Relaxed point defects in BaCu8Si4 (I4/mcm)

Each is one defect in a periodic cell, named by the atoms that it adds and removes. Nearby atoms may have rearranged, and its site needn't be the most stable one. Unless it was free, the lattice is the bulk crystal's, which may come from another functional.

One Ba vacancy (Ba7Cu64Si32), relaxed in r2SCAN:
103
Lattice="-7.9914 -7.9914 0 7.9914 -7.9914 0 0 0 11.6645" pbc="T T T"
Cu 0.458 -14.253 0.006
Cu 2.254 -12.452 0.015
Cu -2.255 -11.537 0.013
Cu -4.46 -10.245 0.015
Cu 3.546 -10.246 0.013
Cu -0.458 -9.732 0.009
Cu -6.262 -8.449 0.006
Cu 1.741 -8.449 0.009
Cu -1.741 -7.533 0.009
Cu 6.262 -7.533 0.006
Cu 0.458 -6.251 0.009
Cu -3.546 -5.736 0.013
Cu 4.46 -5.737 0.015
Cu 2.255 -4.445 0.013
Cu -2.254 -3.531 0.015
Cu -0.458 -1.73 0.006
Si -1.373 -13.436 1.312
Si 1.41 -10.589 1.295
Si -2.597 -9.401 1.295
Si 5.445 -9.364 1.312
Si -5.445 -6.618 1.312
Si 2.597 -6.581 1.295
Si -1.41 -5.394 1.295
Si 1.373 -2.547 1.312
Cu 0.948 -13.009 2.125
Cu -0.941 -11.062 2.106
Cu -5.017 -8.939 2.125
Cu 3.071 -8.932 2.106
Cu -3.071 -7.051 2.106
Cu 5.017 -7.044 2.125
Cu 0.941 -4.921 2.106
Cu -0.948 -2.974 2.125
Ba 0 -7.991 2.916
Ba -3.996 -3.996 2.916
Ba 3.996 -3.996 2.916
Cu -0.948 -13.009 3.707
Cu 0.941 -11.062 3.726
Cu -3.071 -8.932 3.726
Cu 5.017 -8.939 3.707
Cu 3.071 -7.051 3.726
Cu -5.017 -7.044 3.707
Cu -0.941 -4.921 3.726
Cu 0.948 -2.974 3.707
Si 1.373 -13.436 4.52
Si -1.41 -10.589 4.538
Si -5.445 -9.364 4.52
Si 2.597 -9.401 4.538
Si -2.597 -6.581 4.538
Si 5.445 -6.618 4.52
Si 1.41 -5.394 4.538
Si -1.373 -2.547 4.52
Cu -0.458 -14.253 5.826
Cu -2.254 -12.452 5.817
Cu 2.255 -11.537 5.819
Cu -3.546 -10.246 5.819
Cu 4.46 -10.245 5.817
Cu 0.458 -9.732 5.823
Cu -1.741 -8.449 5.823
Cu 6.262 -8.449 5.826
Cu -6.262 -7.533 5.826
Cu 1.741 -7.533 5.823
Cu -0.458 -6.251 5.823
Cu -4.46 -5.737 5.817
Cu 3.546 -5.736 5.819
Cu -2.255 -4.445 5.819
Cu 2.254 -3.531 5.817
Cu 0.458 -1.73 5.826
Si 1.405 -13.395 7.108
Si -1.404 -10.587 7.113
Si -5.403 -9.396 7.108
Si 2.596 -9.395 7.113
Si -2.596 -6.588 7.113
Si 5.403 -6.587 7.108
Si 1.404 -5.395 7.113
Si -1.405 -2.588 7.108
Cu -0.951 -12.936 7.938
Cu 0.948 -11.039 7.927
Cu -3.047 -8.939 7.927
Cu 4.945 -8.942 7.938
Cu -4.945 -7.04 7.938
Cu 3.047 -7.044 7.927
Cu -0.948 -4.944 7.927
Cu 0.951 -3.046 7.938
Ba 0 -7.991 8.748
Ba -3.996 -3.996 8.748
Ba 3.996 -3.996 8.748
Ba 0 0 8.748
Cu 0.951 -12.936 9.559
Cu -0.948 -11.039 9.57
Cu -4.945 -8.942 9.559
Cu 3.047 -8.939 9.57
Cu -3.047 -7.044 9.57
Cu 4.945 -7.04 9.559
Cu 0.948 -4.944 9.57
Cu -0.951 -3.046 9.559
Si -1.405 -13.395 10.389
Si 1.404 -10.587 10.384
Si -2.596 -9.395 10.384
Si 5.403 -9.396 10.389
Si -5.403 -6.587 10.389
Si 2.596 -6.588 10.384
Si -1.404 -5.395 10.384
Si 1.405 -2.588 10.389

One Cu vacancy (Ba8Cu63Si32), relaxed in r2SCAN:
103
Lattice="-7.9914 -7.9914 0 7.9914 -7.9914 0 0 0 11.6645" pbc="T T T"
Cu 0.46 -14.243 -0.001
Cu -2.256 -11.527 -0.001
Cu -4.452 -10.251 0.001
Cu -6.256 -8.447 0.001
Cu -1.738 -7.533 0.006
Cu 6.259 -7.53 0.001
Cu 0.457 -6.258 0.007
Cu -3.537 -5.734 0.006
Cu 4.457 -5.728 0.001
Cu 2.259 -4.456 0.006
Cu -2.262 -3.539 0.007
Cu -0.46 -1.737 0.006
Si -1.396 -13.383 1.291
Si 1.402 -10.585 1.254
Si -2.585 -9.4 1.292
Si 5.396 -9.393 1.292
Si -5.404 -6.581 1.292
Si 2.594 -6.591 1.292
Si -1.408 -5.403 1.302
Si 1.402 -2.593 1.292
Cu 0.937 -12.894 2.113
Cu -0.907 -11.05 2.113
Cu 3.034 -8.953 2.113
Cu -4.946 -8.941 2.097
Cu -3.045 -7.041 2.104
Cu 4.945 -7.042 2.101
Cu 0.949 -4.954 2.107
Cu -0.959 -3.047 2.107
Ba 0.003 -15.969 2.915
Ba -3.982 -11.984 2.915
Ba 3.936 -11.967 2.927
Ba 0.02 -8.051 2.927
Cu -0.932 -12.919 3.74
Cu -3.062 -8.933 3.738
Cu 4.95 -8.933 3.736
Cu -4.938 -7.058 3.738
Cu 3.054 -7.037 3.736
Cu -0.961 -4.956 3.722
Cu 0.947 -3.049 3.729
Si 1.399 -13.409 4.544
Si -1.422 -10.588 4.544
Si -5.405 -9.4 4.547
Si -2.591 -6.586 4.534
Si 5.402 -6.585 4.543
Si 1.401 -5.403 4.536
Si -1.407 -2.595 4.536
Si 2.598 -9.389 4.557
Cu -0.461 -14.245 5.836
Cu -2.258 -12.448 5.836
Cu 2.238 -11.52 5.793
Cu -3.537 -10.25 5.83
Cu 4.457 -10.248 5.833
Cu 0.467 -9.749 5.793
Cu -1.735 -8.45 5.827
Cu 6.258 -8.448 5.833
Cu -6.254 -7.533 5.83
Cu 1.739 -7.53 5.833
Cu -0.458 -6.253 5.828
Cu -4.454 -5.731 5.827
Cu 3.539 -5.729 5.833
Cu -2.257 -4.453 5.828
Cu 2.255 -3.541 5.83
Cu 0.455 -1.74 5.83
Si 1.401 -13.382 7.112
Si -1.395 -10.586 7.112
Si -5.396 -9.391 7.118
Si 2.597 -9.39 7.119
Si -2.59 -6.586 7.119
Si 5.396 -6.591 7.123
Si 1.401 -5.398 7.121
Si -1.402 -2.594 7.121
Cu -0.955 -12.942 7.942
Cu 0.954 -11.033 7.925
Cu -3.04 -8.94 7.931
Cu 4.952 -8.943 7.934
Cu -4.944 -7.036 7.931
Cu 3.044 -7.035 7.934
Cu -0.948 -4.943 7.933
Cu 0.949 -3.047 7.932
Ba 0 -7.986 8.748
Ba -3.991 -3.996 8.748
Ba 3.992 -3.992 8.746
Ba 0.004 -0.004 8.746
Cu 0.953 -12.936 9.555
Cu -0.949 -11.034 9.555
Cu -4.943 -8.939 9.566
Cu 3.05 -8.937 9.554
Cu -3.047 -7.042 9.565
Cu 4.946 -7.041 9.566
Cu 0.949 -4.943 9.569
Cu -0.948 -3.047 9.569
Si -1.401 -13.388 10.373
Si 1.408 -10.579 10.37
Si -2.591 -9.394 10.374
Si 5.401 -9.391 10.376
Si -5.399 -6.586 10.374
Si 2.596 -6.586 10.376
Si -1.404 -5.4 10.384
Si 1.403 -2.592 10.382
Cu 2.264 -12.45 11.658
Cu 3.544 -10.246 11.652
Cu -0.463 -9.723 11.658
Cu 1.741 -8.444 11.652

One Si vacancy (Ba8Cu64Si31), relaxed in r2SCAN:
103
Lattice="-7.9914 -7.9914 0 7.9914 -7.9914 0 0 0 11.6645" pbc="T T T"
Cu -4.455 -10.255 0.002
Cu -6.259 -8.451 0.002
Si -1.394 -13.381 1.271
Si -2.585 -9.382 1.286
Si 5.386 -9.391 1.272
Si -5.386 -6.58 1.286
Si 2.597 -6.601 1.272
Si -1.405 -5.4 1.295
Si 1.394 -2.602 1.288
Cu 0.92 -13.008 2.141
Cu -1.021 -11.067 2.141
Cu -4.941 -8.937 2.092
Cu 3.16 -8.827 2.059
Cu -3.036 -7.031 2.106
Cu 4.994 -6.993 2.119
Cu 0.947 -4.964 2.097
Cu -0.968 -3.049 2.097
Ba 3.921 -11.945 2.874
Ba 0.042 -8.066 2.874
Ba 3.977 -3.996 2.914
Ba -0.001 -0.019 2.914
Cu -0.957 -12.944 3.741
Cu -3.052 -8.935 3.732
Cu 4.961 -8.927 3.744
Cu -4.939 -7.047 3.732
Cu 3.06 -7.026 3.744
Cu -0.966 -4.961 3.716
Cu 0.934 -3.062 3.729
Cu 0.863 -11.124 3.854
Si -5.406 -9.402 4.54
Si 2.562 -9.425 4.51
Si -2.586 -6.582 4.524
Si 1.39 -5.409 4.537
Si -1.413 -2.606 4.537
Si 1.416 -13.415 4.565
Si -1.428 -10.571 4.565
Si 5.401 -6.586 4.556
Cu -0.454 -14.245 5.843
Cu -2.258 -12.441 5.843
Cu -3.544 -10.255 5.835
Cu 4.448 -10.246 5.818
Cu -1.741 -8.444 5.83
Cu 6.262 -8.449 5.837
Cu -6.26 -7.54 5.835
Cu 1.741 -7.539 5.818
Cu -0.461 -6.264 5.823
Cu -4.448 -5.736 5.83
Cu 3.538 -5.725 5.837
Cu -2.269 -4.456 5.823
Cu 2.254 -3.54 5.827
Cu 0.455 -1.742 5.827
Cu 2.276 -11.535 5.879
Cu 0.452 -9.711 5.879
Si 1.405 -13.385 7.143
Si -1.398 -10.582 7.143
Si -5.4 -9.396 7.117
Si 2.595 -9.392 7.119
Si -2.585 -6.581 7.122
Si 5.401 -6.586 7.127
Si 1.398 -5.401 7.116
Si -1.406 -2.598 7.116
Cu -0.947 -12.934 7.942
Cu -3.055 -8.933 7.924
Cu 4.953 -8.942 7.92
Cu -4.937 -7.051 7.924
Cu 3.046 -7.034 7.92
Cu -0.952 -4.948 7.931
Cu 0.952 -3.044 7.928
Cu 0.98 -11.007 7.987
Ba -3.991 -11.976 8.744
Ba -7.981 -7.986 8.744
Ba 3.982 -11.978 8.772
Ba 0.009 -8.005 8.772
Cu 3.064 -8.923 9.539
Cu 0.943 -12.917 9.581
Cu -0.93 -11.044 9.581
Cu -4.953 -8.949 9.567
Cu -3.038 -7.034 9.558
Cu 4.95 -7.037 9.555
Cu 0.95 -4.942 9.558
Cu -0.946 -3.045 9.558
Si -1.411 -13.399 10.378
Si -2.624 -9.388 10.364
Si 5.416 -9.389 10.361
Si -5.393 -6.62 10.364
Si 2.598 -6.571 10.361
Si -1.4 -5.396 10.373
Si 1.396 -2.6 10.379
Si 1.422 -10.565 10.542
Cu 3.535 -10.237 11.642
Cu 1.75 -8.452 11.642
Cu 0.475 -14.224 11.663
Cu 2.286 -12.458 11.658
Cu -2.237 -11.512 11.663
Cu -0.471 -9.701 11.658
Cu -1.739 -7.529 11.662
Cu 6.265 -7.528 11.659
Cu 0.456 -6.259 11.658
Cu -3.533 -5.734 11.662
Cu 4.459 -5.723 11.659
Cu 2.261 -4.459 11.66
Cu -2.263 -3.539 11.658
Cu -0.463 -1.735 11.66
